Relaxed structures from a DFT study of the aqueous cleavage of the In-P bond of In(OH)2(H2O)-PH2 (a cluster model of InP) by water; 2 further explicit waters, hydrolysis

They can include metastable forms and fragments. Learned potentials proposed many of the starting structures.

The reactants' complex (12 H, 1 In, 6 O and 1 P atoms, singlet), relaxed in B3LYP-D4 in a continuum of water:
20
pbc="F F F"
O -0.282 1.499 1.23
In -0.448 -0.575 1.363
O 1.527 -0.976 0.355
O 1.593 0.239 -1.949
P -0.462 -1.963 3.447
O -0.845 -0.706 -2.741
O 1.019 2.638 -0.774
O -1.723 -0.896 -0.256
H 0.02 1.865 2.075
H 1.595 -0.54 -0.562
H 0.733 -0.063 -2.338
H 1.712 -1.921 0.227
H -1.849 -1.741 3.675
H -0.05 -0.876 4.267
H -1.217 -0.778 -1.81
H -1.41 -0.062 -3.194
H 0.381 3.188 -1.252
H 0.505 2.241 -0.007
H 1.409 1.156 -1.623
H -2.207 -1.728 -0.134

The products' complex (12 H, 1 In, 6 O and 1 P atoms, singlet), relaxed in B3LYP-D4 in a continuum of water:
20
pbc="F F F"
O -0.501 -1.506 1.012
In -1.154 -0.389 -0.603
O -3.027 0.421 -0.313
O -0.639 -0.969 -2.492
P 2.591 -1.721 -1.107
O 1.28 0.273 1.981
O -2.217 2.89 0.425
O -0.004 1.438 -0.078
H -0.136 -2.35 0.703
H -3.551 0.373 -1.129
H 0.264 -1.327 -2.438
H 0.716 -0.506 1.716
H 2.58 -2.496 0.081
H 2.952 -0.51 -0.46
H 2.181 0.034 1.713
H -0.674 2.117 0.212
H -2.678 2.041 0.182
H -2.45 3.054 1.352
H 0.55 1.201 0.718
H 3.918 -2.069 -1.475

An intermediate (12 H, 1 In, 6 O and 1 P atoms, singlet), relaxed in B3LYP-D4 in a continuum of water:
20
pbc="F F F"
O 0.153 -0.868 1.519
In -0.266 -0.336 -0.462
O 0.368 -1.492 -2.06
O -1.223 1.494 -0.779
P -2.635 -1.773 -0.524
O 2.716 -0.286 1.803
O 0.618 3.303 -0.203
O 1.727 0.83 -0.481
H -0.208 -1.745 1.722
H 1.263 -1.222 -2.315
H -2.108 1.491 -0.385
H 3.277 -1.059 1.638
H -2.582 -3.14 -0.185
H -3.319 -1.846 -1.755
H 1.776 -0.634 1.804
H 1.513 1.785 -0.319
H -0.191 2.733 -0.36
H 0.553 3.595 0.719
H 2.251 0.52 0.303
H -3.683 -1.349 0.318
